Relaxed structures from a DFT study of these cases:
- a 2-atom Ni cluster on bare α-Al2O3(0001)
- a single Ni adatom on bare α-Al2O3(0001)
- a 3-atom Ni cluster on bare α-Al2O3(0001)
- a 4-atom Ni cluster on bare α-Al2O3(0001)
- a 5-atom Ni cluster on bare α-Al2O3(0001)
- a 6-atom Ni cluster on bare α-Al2O3(0001)

They can include metastable forms and reference structures, such as a clean host or a free molecule. Learned potentials proposed many of the starting structures, and made any amorphous part.

A slab (Al56Ni4O84, net moment 4 μB), relaxed in r2SCAN+rVV10 with the first 35 atoms held:
144
Lattice="12.5758 0 0 -6.2879 10.891 0 0 0 25.3" pbc="T T F"
Al 0.001 0 2
Al 8.085 1.556 2
Al 3.594 3.112 2
Al -0.897 4.668 2
Al 7.187 6.224 2
Al 2.696 7.78 2
Al -1.796 9.336 2
O 11.002 0.59 2.137
O 1.299 1.069 2.137
O 3.871 1.453 2.137
O 6.511 2.146 2.137
O 9.383 2.625 2.137
O -0.621 3.009 2.137
O 2.019 3.702 2.137
O 4.892 4.181 2.137
O 7.464 4.565 2.137
O -2.472 5.258 2.137
O 0.401 5.737 2.137
O 2.972 6.121 2.137
O 5.612 6.814 2.137
O -4.091 7.293 2.137
O -1.519 7.677 2.137
O 1.121 8.369 2.137
O 3.994 8.848 2.137
O 6.565 9.233 2.137
O -3.37 9.925 2.137
O -0.498 10.404 2.137
O 2.074 10.789 2.137
Al 5.39 1.038 3.002
Al 0.899 2.593 3.002
Al 8.984 4.149 3.002
Al 4.492 5.705 3.002
Al 0.001 7.261 3.002
Al -4.49 8.817 3.002
Al 3.594 10.373 3.002
Al 2.692 0.516 3.286
Al 10.778 2.074 3.289
Al 6.292 3.625 3.283
Al 1.794 5.186 3.287
Al -2.691 6.744 3.277
Al 5.392 8.305 3.279
Al 0.901 9.857 3.286
O 4.279 0.078 4.28
O 6.788 0.57 4.283
O 9.592 0.928 4.276
O -0.215 1.617 4.29
O 2.293 2.111 4.282
O 5.094 2.514 4.306
O 7.868 3.172 4.279
O 10.388 3.667 4.277
O 0.615 4.049 4.291
O 3.387 4.721 4.298
O 5.886 5.229 4.27
O 8.705 5.595 4.258
O -1.097 6.287 4.277
O 1.416 6.781 4.296
O 4.199 7.154 4.282
O 6.959 7.839 4.266
O -3.082 8.347 4.273
O -0.28 8.716 4.28
O 2.477 9.396 4.28
O 4.99 9.896 4.277
O -4.783 10.269 4.284
Al 7.202 6.215 5.112
Al 8.091 1.555 5.184
Al 3.56 3.094 5.19
Al -0.898 4.662 5.178
Al 2.702 7.798 5.192
Al -1.792 9.354 5.167
Al 6.275 10.886 5.192
Al 4.493 5.713 5.529
Al 5.396 1.052 5.598
Al 0.886 2.579 5.602
Al 8.988 4.126 5.613
Al 0.019 7.26 5.572
Al -4.498 8.844 5.604
Al 3.594 10.381 5.593
O 7.456 4.784 6.432
O -2.267 5.158 6.423
O 8.296 7.183 6.381
O 8.368 0.102 6.48
O 11.173 0.472 6.494
O 1.118 0.961 6.494
O 3.891 1.69 6.498
O 6.685 2.047 6.49
O 9.203 2.502 6.455
O -0.614 3.219 6.49
O 2.194 3.581 6.48
O 0.202 5.669 6.532
O 3.018 6.301 6.512
O 5.761 6.686 6.488
O -1.494 7.879 6.46
O 1.299 8.247 6.489
O 3.805 8.757 6.476
O 6.554 9.437 6.461
O -3.173 9.819 6.461
O -0.681 10.315 6.476
O 4.741 4.206 6.611
Al -2.706 6.75 7.293
Al 2.676 0.481 7.515
Al 10.764 2.082 7.504
Al 6.361 3.628 7.527
Al 1.777 5.163 7.517
Al 5.407 8.31 7.491
Al 0.9 9.867 7.479
Al 7.233 6.237 7.632
Al 8.105 1.583 7.773
Al 3.584 3.091 7.804
Al -0.958 4.647 7.784
Al 2.712 7.782 7.787
Al -1.824 9.336 7.755
Al -6.264 10.862 7.784
Al 4.5 5.659 8.288
O 8.773 5.74 8.443
O 6.973 0.457 8.623
O 9.607 1.13 8.64
O -0.4 1.508 8.636
O 2.455 1.985 8.646
O 5.133 2.707 8.645
O 7.734 3.112 8.616
O 10.493 3.565 8.617
O 0.583 4.244 8.641
O 3.179 4.625 8.626
O 1.578 6.668 8.629
O 4.249 7.33 8.582
O 6.851 7.729 8.577
O -2.972 8.191 8.557
O -0.295 8.915 8.607
O 2.296 9.304 8.633
O 5.175 9.765 8.646
O -4.754 10.397 8.627
O -2.188 10.858 8.636
O 6.135 5.2 8.689
O -1.348 6.211 8.686
Al 0.006 7.257 8.682
Al 5.4 1.042 8.781
Al 0.883 2.588 8.809
Al 3.601 10.366 8.78
Al 8.977 4.134 9.28
Al -4.499 8.799 9.27
Ni -3.02 6.633 10.018
Ni 7.086 6.309 10.282
Ni 8.655 5.106 11.448
Ni -4.341 7.797 11.467

A slab (Al56Ni4O84, net moment 2 μB), relaxed in r2SCAN+rVV10 with the first 35 atoms held:
144
Lattice="12.5758 0 0 -6.2879 10.891 0 0 0 25.3" pbc="T T F"
Al 0.001 0 2
Al 8.085 1.556 2
Al 3.594 3.112 2
Al -0.897 4.668 2
Al 7.187 6.224 2
Al 2.696 7.78 2
Al -1.796 9.336 2
O 11.002 0.59 2.137
O 1.299 1.069 2.137
O 3.871 1.453 2.137
O 6.511 2.146 2.137
O 9.383 2.625 2.137
O -0.621 3.009 2.137
O 2.019 3.702 2.137
O 4.892 4.181 2.137
O 7.464 4.565 2.137
O -2.472 5.258 2.137
O 0.401 5.737 2.137
O 2.972 6.121 2.137
O 5.612 6.814 2.137
O -4.091 7.293 2.137
O -1.519 7.677 2.137
O 1.121 8.369 2.137
O 3.994 8.848 2.137
O 6.565 9.233 2.137
O -3.37 9.925 2.137
O -0.498 10.404 2.137
O 2.074 10.789 2.137
Al 5.39 1.038 3.002
Al 0.899 2.593 3.002
Al 8.984 4.149 3.002
Al 4.492 5.705 3.002
Al 0.001 7.261 3.002
Al -4.49 8.817 3.002
Al 3.594 10.373 3.002
Al 2.697 0.519 3.282
Al 10.779 2.075 3.282
Al 6.288 3.629 3.282
Al 1.798 5.185 3.282
Al -2.693 6.743 3.282
Al 5.391 8.298 3.278
Al 0.898 9.855 3.282
O 4.279 0.065 4.278
O 6.789 0.561 4.278
O 9.595 0.935 4.283
O -0.212 1.624 4.277
O 2.302 2.121 4.284
O 5.104 2.487 4.278
O 7.873 3.171 4.285
O 10.387 3.672 4.288
O 0.611 4.048 4.288
O 3.377 4.729 4.283
O 5.894 5.226 4.278
O 8.7 5.596 4.277
O -1.115 6.285 4.288
O 1.395 6.783 4.277
O 4.205 7.154 4.274
O 6.974 7.844 4.274
O -3.088 8.339 4.283
O -0.291 8.712 4.284
O 2.478 9.398 4.278
O 4.992 9.897 4.274
O -4.777 10.27 4.278
Al -0.002 0.004 5.148
Al 7.192 6.224 5.148
Al 2.694 7.775 5.148
Al 8.08 1.551 5.18
Al 3.601 3.11 5.18
Al -0.898 4.668 5.187
Al -1.798 9.342 5.18
Al 5.391 1.038 5.583
Al 0.905 2.602 5.584
Al 8.988 4.14 5.584
Al 4.485 5.695 5.601
Al -0.009 7.262 5.584
Al -4.478 8.816 5.601
Al 3.589 10.384 5.601
O 8.359 0.111 6.463
O 11.195 0.48 6.465
O 1.125 0.977 6.469
O 3.886 1.659 6.484
O 6.681 2.03 6.485
O 9.205 2.525 6.49
O -0.602 3.212 6.494
O 2.195 3.597 6.491
O 4.708 4.071 6.463
O 7.471 4.762 6.469
O -2.306 5.14 6.494
O 0.216 5.652 6.494
O 2.972 6.343 6.465
O 5.793 6.709 6.452
O 8.293 7.181 6.465
O -1.516 7.881 6.49
O 1.288 8.264 6.469
O 3.814 8.744 6.452
O 6.565 9.441 6.452
O -3.183 9.821 6.463
O -0.683 10.315 6.485
Al 5.39 8.298 7.354
Al 2.704 0.513 7.475
Al 10.778 2.05 7.494
Al 6.279 3.626 7.475
Al 1.82 5.197 7.494
Al -2.715 6.756 7.493
Al 0.9 9.864 7.475
Al 0.025 0.014 7.704
Al 7.187 6.195 7.704
Al 2.671 7.794 7.704
Al 8.099 1.538 7.765
Al 3.602 3.133 7.765
Al -0.897 4.668 7.768
Al -1.817 9.332 7.765
O 6.969 0.444 8.636
O 9.613 1.094 8.628
O -0.386 1.505 8.635
O 2.478 2.008 8.621
O 5.115 2.701 8.636
O 7.687 3.074 8.621
O -2.012 3.547 8.635
O 0.631 4.263 8.635
O 3.23 4.666 8.628
O 6.053 5.131 8.596
O 8.684 5.806 8.636
O -1.31 6.193 8.635
O 1.586 6.692 8.635
O 4.2 7.352 8.586
O 6.805 7.74 8.587
O -2.959 8.243 8.628
O -0.282 8.921 8.621
O 2.316 9.308 8.596
O 5.167 9.802 8.586
O -4.774 10.456 8.596
O -2.2 10.858 8.636
Al 5.391 1.038 8.746
Al 0.903 2.599 8.746
Al 8.987 4.143 8.747
Al -0.006 7.261 8.746
Al 4.519 5.687 9.101
Al -4.488 8.849 9.1
Al 3.565 10.359 9.101
Ni 6.495 7.559 10.492
Ni 4.197 7.71 10.491
Ni 5.476 9.624 10.492
Ni 5.389 8.297 12.364

A slab (Al56Ni4O84, net moment 4 μB), relaxed in r2SCAN+rVV10 with the first 35 atoms held:
144
Lattice="12.5758 0 0 -6.2879 10.891 0 0 0 25.3" pbc="T T F"
Al 0.001 0 2
Al 8.085 1.556 2
Al 3.594 3.112 2
Al -0.897 4.668 2
Al 7.187 6.224 2
Al 2.696 7.78 2
Al -1.796 9.336 2
O 11.002 0.59 2.137
O 1.299 1.069 2.137
O 3.871 1.453 2.137
O 6.511 2.146 2.137
O 9.383 2.625 2.137
O -0.621 3.009 2.137
O 2.019 3.702 2.137
O 4.892 4.181 2.137
O 7.464 4.565 2.137
O -2.472 5.258 2.137
O 0.401 5.737 2.137
O 2.972 6.121 2.137
O 5.612 6.814 2.137
O -4.091 7.293 2.137
O -1.519 7.677 2.137
O 1.121 8.369 2.137
O 3.994 8.848 2.137
O 6.565 9.233 2.137
O -3.37 9.925 2.137
O -0.498 10.404 2.137
O 2.074 10.789 2.137
Al 5.39 1.038 3.002
Al 0.899 2.593 3.002
Al 8.984 4.149 3.002
Al 4.492 5.705 3.002
Al 0.001 7.261 3.002
Al -4.49 8.817 3.002
Al 3.594 10.373 3.002
Al 2.693 0.52 3.277
Al 10.776 2.075 3.286
Al 6.291 3.63 3.289
Al 1.8 5.184 3.286
Al -2.701 6.74 3.279
Al 5.395 8.296 3.285
Al 0.902 9.86 3.283
O 4.277 0.074 4.256
O 6.795 0.56 4.278
O 9.587 0.925 4.282
O -0.22 1.623 4.281
O 2.291 2.131 4.278
O 5.106 2.496 4.276
O 7.876 3.176 4.276
O 10.389 3.669 4.281
O 0.608 4.059 4.298
O 3.372 4.731 4.292
O 5.894 5.229 4.289
O 8.699 5.597 4.276
O -1.107 6.283 4.281
O 1.406 6.796 4.298
O 4.214 7.153 4.282
O 6.974 7.839 4.284
O -3.08 8.332 4.266
O -0.284 8.706 4.27
O 2.463 9.377 4.307
O 4.98 9.888 4.279
O -4.789 10.273 4.273
Al -1.795 9.356 5.113
Al 8.083 1.562 5.183
Al 3.6 3.114 5.176
Al -0.918 4.665 5.195
Al 7.199 6.215 5.191
Al 2.732 7.758 5.189
Al 6.268 10.884 5.167
Al -0.007 7.259 5.523
Al 5.41 1.053 5.614
Al 0.89 2.611 5.569
Al 8.976 4.145 5.594
Al 4.511 5.7 5.603
Al -4.509 8.797 5.605
Al 3.575 10.371 5.599
O 3.855 1.683 6.422
O -3.181 9.818 6.38
O -0.685 10.29 6.431
O 8.358 0.098 6.491
O 11.169 0.473 6.475
O 1.111 0.991 6.463
O 6.708 2.051 6.455
O 9.204 2.528 6.48
O -0.602 3.225 6.492
O 2.173 3.562 6.538
O 4.706 4.082 6.489
O 7.479 4.772 6.492
O -2.298 5.14 6.475
O 0.22 5.692 6.513
O 2.989 6.334 6.48
O 5.795 6.712 6.493
O 8.312 7.18 6.46
O -1.481 7.869 6.49
O 3.775 8.748 6.498
O 6.56 9.457 6.462
O 1.166 8.223 6.619
Al 2.696 0.507 7.294
Al 10.769 2.068 7.481
Al 6.292 3.613 7.503
Al 1.826 5.184 7.524
Al -2.713 6.753 7.495
Al 5.434 8.3 7.515
Al 0.86 9.92 7.532
Al -1.833 9.37 7.635
Al 8.053 1.561 7.773
Al 3.642 3.071 7.783
Al -0.909 4.684 7.794
Al 7.201 6.258 7.784
Al 2.718 7.783 7.808
Al -6.272 10.865 7.757
Al 0.037 7.295 8.251
O 4.119 0.061 8.445
O 6.912 0.477 8.615
O 9.594 1.143 8.624
O -0.387 1.51 8.604
Al 0.901 2.6 8.649
O 5.143 2.638 8.614
O 7.694 3.088 8.64
O -2.019 3.56 8.635
O 0.623 4.258 8.628
O 3.221 4.606 8.643
O 6.082 5.123 8.635
O 8.718 5.822 8.647
O -1.284 6.244 8.579
O 1.589 6.666 8.625
O 4.242 7.357 8.647
O 6.849 7.799 8.626
O -2.936 8.291 8.569
O 2.277 9.317 8.645
O 5.166 9.789 8.635
O -4.706 10.444 8.56
O 2.484 1.947 8.682
O -0.384 8.938 8.687
Al 8.985 4.159 8.787
Al 4.505 5.694 8.811
Al 3.586 10.379 8.78
Al 5.405 1.042 9.281
Al -4.469 8.817 9.272
Ni 2.952 0.29 10.02
Ni -1.794 9.215 10.287
Ni 4.731 0.285 11.449
Ni -3.667 9.447 11.469

A slab (Al56Ni4O84, net moment 4 μB), relaxed in r2SCAN+rVV10 with the first 35 atoms held:
144
Lattice="12.5758 0 0 -6.2879 10.891 0 0 0 25.3" pbc="T T F"
Al 0.001 0 2
Al 8.085 1.556 2
Al 3.594 3.112 2
Al -0.897 4.668 2
Al 7.187 6.224 2
Al 2.696 7.78 2
Al -1.796 9.336 2
O 11.002 0.59 2.137
O 1.299 1.069 2.137
O 3.871 1.453 2.137
O 6.511 2.146 2.137
O 9.383 2.625 2.137
O -0.621 3.009 2.137
O 2.019 3.702 2.137
O 4.892 4.181 2.137
O 7.464 4.565 2.137
O -2.472 5.258 2.137
O 0.401 5.737 2.137
O 2.972 6.121 2.137
O 5.612 6.814 2.137
O -4.091 7.293 2.137
O -1.519 7.677 2.137
O 1.121 8.369 2.137
O 3.994 8.848 2.137
O 6.565 9.233 2.137
O -3.37 9.925 2.137
O -0.498 10.404 2.137
O 2.074 10.789 2.137
Al 5.39 1.038 3.002
Al 0.899 2.593 3.002
Al 8.984 4.149 3.002
Al 4.492 5.705 3.002
Al 0.001 7.261 3.002
Al -4.49 8.817 3.002
Al 3.594 10.373 3.002
Al 2.698 0.526 3.279
Al 10.782 2.078 3.286
Al 6.286 3.628 3.286
Al 1.795 5.186 3.29
Al -2.691 6.736 3.283
Al 5.386 8.297 3.287
Al 0.903 9.856 3.277
O 4.264 0.058 4.266
O 6.798 0.567 4.273
O 9.603 0.936 4.28
O -0.218 1.618 4.28
O 2.296 2.115 4.278
O 5.097 2.488 4.286
O 7.872 3.191 4.279
O 10.381 3.683 4.283
O 0.61 4.04 4.278
O 3.377 4.728 4.291
O 5.884 5.221 4.282
O 8.686 5.627 4.307
O -1.115 6.284 4.278
O 1.406 6.779 4.278
O 4.208 7.16 4.291
O 6.979 7.833 4.297
O -3.096 8.343 4.27
O -0.277 8.707 4.258
O 2.498 9.399 4.277
O 5.012 9.891 4.3
O -4.785 10.266 4.282
Al -1.776 9.326 5.115
Al 0.008 0.024 5.195
Al 8.09 1.574 5.165
Al 3.58 3.106 5.193
Al -0.892 4.667 5.186
Al 7.148 6.203 5.191
Al 2.696 7.775 5.18
Al -4.486 8.824 5.514
Al 5.384 1.064 5.605
Al 0.899 2.604 5.595
Al 8.989 4.166 5.599
Al 4.475 5.69 5.604
Al 0.007 7.237 5.613
Al 3.614 10.37 5.576
O -1.524 7.895 6.431
O 1.327 8.271 6.425
O -0.69 10.296 6.386
O 8.387 0.103 6.457
O 11.186 0.465 6.49
O 1.111 0.977 6.476
O 3.862 1.651 6.47
O 6.709 2.041 6.459
O 9.202 2.537 6.476
O -0.615 3.214 6.482
O 2.191 3.582 6.497
O 4.709 4.069 6.494
O 7.482 4.803 6.498
O -2.298 5.161 6.492
O 0.219 5.614 6.457
O 2.975 6.33 6.493
O 5.782 6.689 6.479
O 3.798 8.776 6.53
O 6.628 9.404 6.528
O -3.224 9.798 6.492
O 8.329 7.323 6.609
Al 0.887 9.863 7.297
Al 2.711 0.527 7.494
Al 10.784 2.089 7.481
Al 6.268 3.591 7.514
Al 1.778 5.197 7.51
Al -2.627 6.743 7.535
Al 5.364 8.27 7.525
Al -1.741 9.333 7.64
Al 0.019 0.004 7.797
Al 8.063 1.562 7.75
Al 3.616 3.083 7.786
Al -0.879 4.7 7.777
Al 7.171 6.199 7.811
Al 2.631 7.762 7.788
Al -4.502 8.77 8.204
O -0.202 8.872 8.457
O 6.913 0.423 8.55
O 9.588 1.139 8.61
O -0.397 1.527 8.638
O 5.126 2.615 8.626
O 7.693 3.08 8.635
O -2.009 3.57 8.626
O 0.623 4.242 8.643
O 3.19 4.619 8.64
O 6.041 5.092 8.649
O 8.722 5.815 8.645
O -1.25 6.231 8.616
O 1.502 6.683 8.621
O 4.17 7.355 8.648
O 6.767 7.736 8.62
O 5.17 9.78 8.632
O -4.727 10.438 8.582
O -2.12 10.821 8.605
O 2.483 1.981 8.65
O -2.875 8.312 8.661
O 2.246 9.33 8.684
Al 3.6 10.373 8.71
Al 0.91 2.588 8.785
Al 8.993 4.153 8.789
Al 4.471 5.699 8.819
Al 5.394 1.028 9.29
Al -0.015 7.269 9.279
Ni 0.603 9.836 10.033
Ni -2.124 9.549 10.257
Ni -0.489 8.358 11.36
Ni 5.531 0.031 11.461

A slab (Al56Ni4O84, net moment 2 μB), relaxed in r2SCAN+rVV10 with the first 35 atoms held:
144
Lattice="12.5758 0 0 -6.2879 10.891 0 0 0 25.3" pbc="T T F"
Al 0.001 0 2
Al 8.085 1.556 2
Al 3.594 3.112 2
Al -0.897 4.668 2
Al 7.187 6.224 2
Al 2.696 7.78 2
Al -1.796 9.336 2
O 11.002 0.59 2.137
O 1.299 1.069 2.137
O 3.871 1.453 2.137
O 6.511 2.146 2.137
O 9.383 2.625 2.137
O -0.621 3.009 2.137
O 2.019 3.702 2.137
O 4.892 4.181 2.137
O 7.464 4.565 2.137
O -2.472 5.258 2.137
O 0.401 5.737 2.137
O 2.972 6.121 2.137
O 5.612 6.814 2.137
O -4.091 7.293 2.137
O -1.519 7.677 2.137
O 1.121 8.369 2.137
O 3.994 8.848 2.137
O 6.565 9.233 2.137
O -3.37 9.925 2.137
O -0.498 10.404 2.137
O 2.074 10.789 2.137
Al 5.39 1.038 3.002
Al 0.899 2.593 3.002
Al 8.984 4.149 3.002
Al 4.492 5.705 3.002
Al 0.001 7.261 3.002
Al -4.49 8.817 3.002
Al 3.594 10.373 3.002
Al 2.696 0.518 3.285
Al 10.782 2.076 3.28
Al 6.287 3.632 3.28
Al 1.797 5.186 3.282
Al -2.695 6.742 3.285
Al 5.391 8.299 3.285
Al 0.899 9.852 3.28
O 4.275 0.06 4.284
O 6.787 0.558 4.269
O 9.599 0.931 4.27
O -0.211 1.619 4.28
O 2.297 2.118 4.278
O 5.101 2.49 4.28
O 7.87 3.18 4.269
O 10.386 3.674 4.28
O 0.611 4.048 4.281
O 3.377 4.729 4.281
O 5.891 5.231 4.28
O 8.694 5.604 4.284
O -1.11 6.288 4.278
O 1.404 6.783 4.281
O 4.204 7.154 4.278
O 6.972 7.842 4.29
O -3.089 8.341 4.29
O -0.288 8.709 4.28
O 2.481 9.396 4.28
O 4.998 9.896 4.284
O -4.779 10.269 4.29
Al 8.085 1.556 5.119
Al 0.001 0.004 5.184
Al 3.59 3.109 5.173
Al -0.898 4.673 5.173
Al 7.184 6.222 5.184
Al 2.7 7.778 5.173
Al -1.792 9.333 5.184
Al 5.379 1.035 5.601
Al 0.905 2.593 5.578
Al 8.987 4.161 5.602
Al 4.49 5.711 5.578
Al -0.003 7.256 5.578
Al -4.49 8.817 5.592
Al 3.602 10.364 5.601
O 8.359 0.11 6.446
O 6.696 2.042 6.445
O 9.2 2.516 6.445
O 11.183 0.49 6.465
O 1.11 0.987 6.498
O 3.865 1.669 6.464
O -0.604 3.218 6.473
O 2.188 3.587 6.483
O 4.702 4.092 6.473
O 7.46 4.773 6.464
O -2.283 5.154 6.464
O 0.217 5.648 6.483
O 2.987 6.325 6.483
O 5.778 6.691 6.498
O 8.3 7.196 6.496
O -1.496 7.882 6.498
O 1.293 8.25 6.473
O 3.809 8.736 6.464
O 6.574 9.441 6.496
O -3.195 9.814 6.496
O -0.676 10.298 6.465
Al 10.792 2.091 7.419
Al 6.269 3.633 7.418
Al 0.907 9.836 7.418
Al 2.707 0.524 7.492
Al 1.797 5.187 7.477
Al -2.695 6.73 7.491
Al 5.38 8.306 7.491
Al 8.085 1.556 7.639
Al 3.599 3.097 7.756
Al -0.914 4.671 7.756
Al 7.202 6.202 7.774
Al 2.706 7.793 7.756
Al -1.785 9.359 7.775
Al 6.263 10.889 7.774
O 4.127 0.001 8.632
O 6.953 0.451 8.57
O 9.608 1.128 8.57
O -0.423 1.533 8.637
O 2.477 2.005 8.639
O 5.134 2.679 8.595
O 7.694 3.09 8.569
O -2.043 3.55 8.595
O 0.613 4.251 8.617
O 3.2 4.629 8.617
O 6.071 5.09 8.637
O 8.717 5.763 8.633
O -1.298 6.188 8.639
O 1.579 6.68 8.617
O 4.212 7.366 8.639
O 6.789 7.739 8.631
O -2.909 8.233 8.631
O -0.256 8.936 8.637
O 2.3 9.33 8.596
O 5.124 9.797 8.632
O -4.775 10.479 8.631
Al 0.896 2.592 8.733
Al 4.495 5.704 8.733
Al 0 7.265 8.733
Al -4.491 8.817 8.753
Al 5.381 1.066 9.103
Al 9.012 4.144 9.103
Al 3.575 10.351 9.101
Ni 7.355 0.43 10.466
Ni 9.424 1.492 10.466
Ni 7.47 2.753 10.465
Ni 8.082 1.56 12.323

A slab (Al56Ni4O84, net moment 2 μB), relaxed in PBEsol with the first 35 atoms held:
144
Lattice="12.5758 0 0 -6.2879 10.891 0 0 0 25.3" pbc="T T F"
Al 0.001 0 2
Al 8.085 1.556 2
Al 3.594 3.112 2
Al -0.897 4.668 2
Al 7.187 6.224 2
Al 2.696 7.78 2
Al -1.796 9.336 2
O 11.002 0.59 2.137
O 1.299 1.069 2.137
O 3.871 1.453 2.137
O 6.511 2.146 2.137
O 9.383 2.625 2.137
O -0.621 3.009 2.137
O 2.019 3.702 2.137
O 4.892 4.181 2.137
O 7.464 4.565 2.137
O -2.472 5.258 2.137
O 0.401 5.737 2.137
O 2.972 6.121 2.137
O 5.612 6.814 2.137
O -4.091 7.293 2.137
O -1.519 7.677 2.137
O 1.121 8.369 2.137
O 3.994 8.848 2.137
O 6.565 9.233 2.137
O -3.37 9.925 2.137
O -0.498 10.404 2.137
O 2.074 10.789 2.137
Al 5.39 1.038 3.002
Al 0.899 2.593 3.002
Al 8.984 4.149 3.002
Al 4.492 5.705 3.002
Al 0.001 7.261 3.002
Al -4.49 8.817 3.002
Al 3.594 10.373 3.002
Al 2.692 0.522 3.288
Al 10.776 2.075 3.298
Al 6.291 3.629 3.301
Al 1.8 5.184 3.298
Al -2.7 6.739 3.289
Al 5.395 8.296 3.298
Al 0.902 9.86 3.294
O 4.277 0.076 4.264
O 6.796 0.56 4.287
O 9.588 0.926 4.296
O -0.224 1.623 4.288
O 2.289 2.129 4.283
O 5.109 2.499 4.285
O 7.874 3.178 4.288
O 10.386 3.667 4.29
O 0.609 4.059 4.303
O 3.374 4.736 4.302
O 5.895 5.228 4.304
O 8.701 5.597 4.288
O -1.109 6.282 4.29
O 1.407 6.792 4.308
O 4.218 7.154 4.296
O 6.972 7.838 4.296
O -3.082 8.327 4.272
O -0.28 8.703 4.276
O 2.462 9.38 4.318
O 4.978 9.887 4.29
O -4.788 10.271 4.28
Al -1.794 9.352 5.116
Al 8.082 1.563 5.202
Al 3.598 3.118 5.188
Al -0.916 4.662 5.205
Al 7.201 6.215 5.21
Al 2.728 7.759 5.205
Al 6.27 10.885 5.177
Al -0.006 7.254 5.545
Al 5.41 1.052 5.625
Al 0.891 2.612 5.587
Al 8.975 4.143 5.604
Al 4.515 5.702 5.619
Al -4.511 8.796 5.617
Al 3.575 10.371 5.611
O 3.855 1.692 6.425
O -3.182 9.816 6.389
O -0.674 10.282 6.433
O 8.358 0.097 6.519
O 11.166 0.474 6.499
O 1.105 0.985 6.469
O 6.705 2.049 6.48
O 9.202 2.531 6.505
O -0.605 3.223 6.506
O 2.179 3.568 6.544
O 4.713 4.086 6.52
O 7.484 4.77 6.523
O -2.302 5.137 6.496
O 0.223 5.679 6.527
O 2.994 6.332 6.504
O 5.799 6.714 6.524
O 8.315 7.183 6.485
O -1.49 7.865 6.5
O 3.779 8.752 6.524
O 6.56 9.456 6.484
O 1.173 8.221 6.635
Al 2.695 0.517 7.296
Al 10.769 2.07 7.507
Al 6.289 3.609 7.542
Al 1.826 5.177 7.544
Al -2.706 6.742 7.511
Al 5.438 8.303 7.549
Al -1.827 9.37 7.642
Al 0.856 9.915 7.561
Al 8.045 1.557 7.808
Al 3.64 3.065 7.812
Al -0.901 4.678 7.813
Al 7.206 6.262 7.82
Al 2.717 7.78 7.834
Al -6.273 10.869 7.777
Al 0.038 7.295 8.317
O 4.131 0.085 8.404
O -0.394 1.504 8.642
O -1.287 6.235 8.611
O -2.924 8.283 8.612
O -4.694 10.445 8.575
O 6.909 0.47 8.666
O 9.593 1.152 8.661
O 2.481 1.937 8.697
Al 0.899 2.594 8.716
O 5.139 2.634 8.667
O 7.684 3.082 8.683
O -2.006 3.552 8.667
Al 8.988 4.157 8.749
O 0.627 4.259 8.667
O 3.21 4.598 8.678
O 6.093 5.119 8.678
O 8.727 5.833 8.685
O 1.595 6.656 8.664
O 4.246 7.367 8.684
O 6.855 7.804 8.681
O -0.392 8.945 8.716
O 2.264 9.309 8.682
O 5.178 9.787 8.674
Al 4.504 5.691 8.791
Al 3.585 10.376 8.756
Al 5.378 1.013 9.312
Al -4.459 8.829 9.325
Ni 2.934 0.18 9.982
Ni -1.946 9.183 10.216
Ni 4.61 0.158 11.455
Ni -3.717 9.519 11.548
